Relaxed point defects in MgCd3Te4 (P-43m)

Each is one defect in a periodic cell, named by the atoms that it adds and removes. Nearby atoms may have rearranged, and its site needn't be the most stable one. Unless it was free, the lattice is the bulk crystal's, which may come from another functional.

One interstitial Fe atom (Cd18FeMg6Te24, charge -3, atomic moments summing to 1.6 μB), loosely relaxed in r2SCAN+rVV10:
49
Lattice="6.4961 -6.4961 6.4961 6.4961 -6.4961 -6.4961 6.4961 12.9922 0" pbc="T T T"
Te 7.764 -4.789 -5.069
Te 11.251 4.88 -4.927
Cd 9.631 -6.189 -3.389
Cd 6.41 -3.219 -3.221
Cd 9.764 0.124 -3.171
Cd 12.902 3.292 -3.236
Cd 9.656 6.55 -3.246
Te 4.846 1.658 -1.878
Te 14.477 -1.625 -1.79
Te 8.091 -7.974 -1.743
Te 8.047 -1.534 -1.626
Te 8.033 4.895 -1.645
Te 11.258 8.185 -1.567
Te 11.299 1.773 -1.488
Te 11.597 -4.921 -1.374
Cd 16.179 3.305 -0.15
Mg 6.45 -6.447 -0.097
Cd 9.736 -3.233 -0.106
Cd 16.138 -3.228 -0.138
Mg 12.983 0.05 -0.128
Mg 19.311 -0.02 -0.067
Mg 6.319 0.161 -0.051
Mg 6.511 6.668 -0.129
Mg 13.18 -6.685 -0.021
Cd 3.244 -3.024 0.112
Cd 9.425 3.218 0.255
Cd 4.193 2.27 0.964
Te 4.759 5.269 1.404
Te 11.353 -8.142 1.515
Te 8.055 -4.857 1.505
Te 11.396 -1.543 1.479
Te 14.583 1.652 1.499
Te 11.365 4.954 1.53
Te 14.633 -4.887 1.554
Te 8.063 8.215 1.563
Te 5.115 -1.685 1.713
Te 8.11 1.237 1.865
Fe 5.638 0.811 2.564
Cd 6.189 3.375 2.945
Cd 9.732 -6.472 3.051
Cd 12.989 -3.201 3.068
Cd 13.033 3.358 3.141
Cd 9.665 6.513 3.148
Cd 6.714 -3.246 3.428
Cd 9.804 -0.28 3.476
Te 11.395 1.73 4.76
Te 11.3 8.099 4.78
Te 8.104 -7.999 4.855
Te 8.392 -1.936 5.198

One interstitial Fe atom (Cd18FeMg6Te24, charge -1, atomic moments summing to 2.8 μB), relaxed in r2SCAN+rVV10:
49
Lattice="6.4961 -6.4961 6.4961 6.4961 -6.4961 -6.4961 6.4961 12.9922 0" pbc="T T T"
Te 7.876 -4.791 -5.003
Te 11.278 4.896 -4.931
Cd 9.609 -6.316 -3.383
Cd 9.696 0.093 -3.251
Cd 12.927 3.323 -3.264
Cd 9.691 6.535 -3.261
Cd 6.413 -3.204 -3.242
Te 4.82 1.682 -1.804
Te 8.089 -8.031 -1.675
Te 14.499 -1.614 -1.719
Te 8.036 -1.536 -1.636
Te 11.338 1.686 -1.601
Te 8.017 4.922 -1.642
Te 11.294 8.161 -1.595
Te 11.455 -4.967 -1.449
Cd 9.718 -9.718 -0.083
Cd 9.68 -3.187 -0.062
Cd 16.167 -3.236 -0.098
Mg 12.974 0.039 -0.075
Mg 6.369 0.15 -0.085
Mg 12.935 6.523 -0.065
Mg 13.145 -6.666 -0.046
Cd 3.205 -3.105 -0.014
Mg 19.37 0.01 -0.039
Cd 9.647 3.297 -0.01
Mg 6.488 6.635 -0.043
Cd 4.252 2.24 1.011
Te 4.752 5.146 1.444
Te 11.354 -8.11 1.538
Te 8.039 -4.858 1.514
Te 14.571 -4.863 1.541
Te 11.357 -1.547 1.513
Te 14.573 1.642 1.548
Te 11.334 4.931 1.564
Te 8.082 8.219 1.588
Te 5.013 -1.661 1.679
Te 8.184 1.498 1.671
Fe 5.75 0.766 2.626
Cd 6.272 3.396 3.048
Cd 9.722 -6.45 3.101
Cd 12.953 -3.207 3.115
Cd 12.982 3.307 3.188
Cd 9.664 6.524 3.199
Cd 6.657 -3.224 3.385
Cd 9.725 -0.159 3.38
Te 8.07 -8.007 4.831
Te 11.376 1.676 4.806
Te 11.328 8.109 4.809
Te 8.343 -1.844 5.091

One interstitial Fe atom (Cd18FeMg6Te24, charge +1, atomic moments summing to 2.8 μB), loosely relaxed in r2SCAN+rVV10:
49
Lattice="6.4961 -6.4961 6.4961 6.4961 -6.4961 -6.4961 6.4961 12.9922 0" pbc="T T T"
Te 8.104 1.583 -4.851
Te 11.369 4.851 -4.879
Te 7.959 -4.904 -4.797
Cd 9.728 -6.498 -3.203
Cd 13.031 -3.233 -3.223
Cd 9.806 0.012 -3.246
Cd 6.619 3.344 -3.242
Cd 13.003 3.258 -3.234
Cd 9.75 6.463 -3.243
Cd 6.448 -3.085 -3.088
Te 4.947 1.529 -1.675
Te 8.128 -8.129 -1.58
Te 4.928 -4.928 -1.62
Te 11.423 -4.915 -1.617
Te 8.204 -1.583 -1.553
Te 14.613 -1.601 -1.564
Te 11.43 1.601 -1.583
Te 1.75 -1.484 -1.482
Te 8.174 4.884 -1.516
Mg 6.526 -6.514 0.009
Mg 13.024 -6.505 0.006
Cd 9.825 -3.277 0.016
Cd 16.223 -3.282 0.016
Mg 6.576 0.011 0.018
Mg 13.023 0.017 0.048
Mg 19.406 -0.001 0.022
Cd 3.264 3.18 0.045
Cd 16.239 3.19 0.011
Mg 6.495 6.468 0.026
Cd 9.764 9.605 0.013
Cd 9.823 3.214 0.066
Fe 3.383 0.373 0.219
Te 11.407 -8.137 1.57
Te 8.076 -4.835 1.588
Te 4.888 -1.605 1.566
Te 11.421 -1.615 1.641
Te 4.894 4.845 1.615
Te 8.086 8.076 1.636
Te 8.138 1.604 1.655
Te 14.608 1.633 1.686
Te 11.446 4.898 1.66
Cd 9.749 -6.487 3.098
Cd 6.555 -3.216 3.329
Cd 9.807 0.014 3.28
Cd 13.038 3.3 3.331
Cd 9.741 6.471 3.257
Te 4.891 -4.884 4.861
Te 8.182 -1.61 4.935
Te 11.436 1.63 4.931

One interstitial Fe atom (Cd18FeMg6Te24, charge +3, atomic moments summing to 4.3 μB), relaxed in r2SCAN+rVV10:
49
Lattice="6.4961 -6.4961 6.4961 6.4961 -6.4961 -6.4961 6.4961 12.9922 0" pbc="T T T"
Te 8.204 -4.956 -4.951
Te 11.379 4.875 -4.85
Te 8.135 1.568 -4.834
Cd 9.839 0.037 -3.214
Cd 12.981 3.239 -3.234
Cd 9.726 6.435 -3.209
Cd 6.419 -3.133 -3.102
Cd 9.772 -6.492 -3.035
Te 11.454 -4.854 -1.584
Te 8.209 -1.63 -1.617
Te 14.595 -1.603 -1.554
Te 11.445 1.608 -1.555
Te 17.83 1.642 -1.617
Te 14.586 4.864 -1.583
Te 11.438 8.039 -1.622
Te 1.707 -1.519 -1.508
Te 4.841 1.532 -1.504
Te 8.14 4.866 -1.503
Mg 6.53 -6.52 0.034
Mg 13.01 -6.458 0.039
Cd 9.832 -3.236 0.027
Cd 16.21 -3.228 0.046
Fe 3.275 0.003 0.025
Mg 6.711 -0.002 0.014
Mg 19.331 0.016 0.014
Cd 9.836 3.236 0.045
Cd 16.206 3.245 0.03
Cd 3.27 3.452 0.009
Mg 6.526 6.504 0.027
Cd 9.781 9.559 0.009
Mg 13.017 0.001 0.059
Te 4.848 -1.525 1.547
Te 11.43 -8.138 1.581
Te 8.115 -4.848 1.581
Te 8.17 1.63 1.646
Te 4.949 4.902 1.649
Te 8.105 8.103 1.649
Te 11.393 -1.6 1.673
Te 14.645 1.602 1.669
Te 11.411 4.941 1.662
Cd 9.775 -6.492 3.094
Cd 12.85 3.106 3.147
Cd 13.187 -3.105 3.155
Cd 9.816 0.063 3.288
Cd 6.564 3.263 3.26
Cd 9.703 6.465 3.284
Cd 6.635 -3.361 3.397
Te 8.098 -1.53 4.877
Te 11.403 1.637 4.99
